Relaxed structures: AuCoS2

Films of AuCoS2 with (10-10) faces were cut to different thicknesses. Each has the bulk's composition, and bare surfaces. Indices refer to the conventional cell of the ordered crystal (R-3m). The in-plane lattice was held at the bulk's, and all atoms relaxed.

The (10-10) surface of AuCoS2 (R-3m), 3.8 Å film, spin-polarized, relaxed in r2SCAN (VASP):
16
Lattice="20.6904 0 0 0 3.3565 0 0 0 15.8735" pbc="T T F"
S 12.127 0 5.803
S 9.387 1.678 6.125
Au 14.173 0 6.82
Au 7.218 1.678 6.805
S 4.91 1.678 7.026
Co 3.515 0 7.107
Co 10.541 0 7.131
S 16.414 0 7.453
S 11.173 1.678 8.42
Co 17.046 1.678 8.742
S 1.987 0 8.847
Co 3.382 1.678 8.766
Au 20.369 0 9.068
Au 13.414 1.678 9.053
S 18.2 0 9.748
S 15.46 1.678 10.071

The (10-10) surface of AuCoS2 (R-3m), 4.8 Å film, spin-polarized, relaxed in r2SCAN (VASP) (doubtful):
20
Lattice="20.6904 0 0 0 3.3565 0 0 0 16.8312" pbc="T T F"
S 16.007 0 6.055
S 11.458 0 6.478
Au 13.742 0 6.561
Co 17.137 1.678 7.025
S 18.772 0 7.069
S 9.096 1.678 7.584
S 4.43 1.678 7.702
Co 3.067 0 7.921
Au 6.802 1.678 7.892
Au 0 0 8.416
Co 10.345 0 8.416
Co 17.623 0 8.91
Au 13.889 1.678 8.939
S 16.26 1.678 9.129
S 11.594 1.678 9.247
S 1.919 0 9.762
Co 3.553 1.678 9.806
Au 6.949 0 10.27
S 9.233 0 10.353
S 4.684 0 10.777

The (10-10) surface of AuCoS2 (R-3m), 5.7 Å film, relaxed in r2SCAN (VASP):
24
Lattice="20.6904 0 0 0 3.3565 0 0 0 17.7889" pbc="T T F"
S 11.606 0 6.072
Au 13.833 0 6.568
S 16.148 0 6.592
S 9.101 1.678 6.894
Co 3.582 0 7.219
Au 6.916 1.678 7.626
Co 17.182 1.678 7.565
Co 10.335 0 7.834
S 4.59 1.678 7.908
S 18.437 0 8.346
Au 0.039 0 8.776
S 11.431 1.678 8.838
S 2.363 0 8.951
Au 13.755 1.678 9.013
S 16.047 1.678 9.443
S 9.204 0 9.881
Co 3.459 1.678 9.955
Au 6.878 0 10.163
Co 17.302 0 10.224
Co 10.212 1.678 10.57
S 4.693 0 10.895
S 18.336 1.678 11.197
Au 20.651 1.678 11.221
S 2.188 1.678 11.717
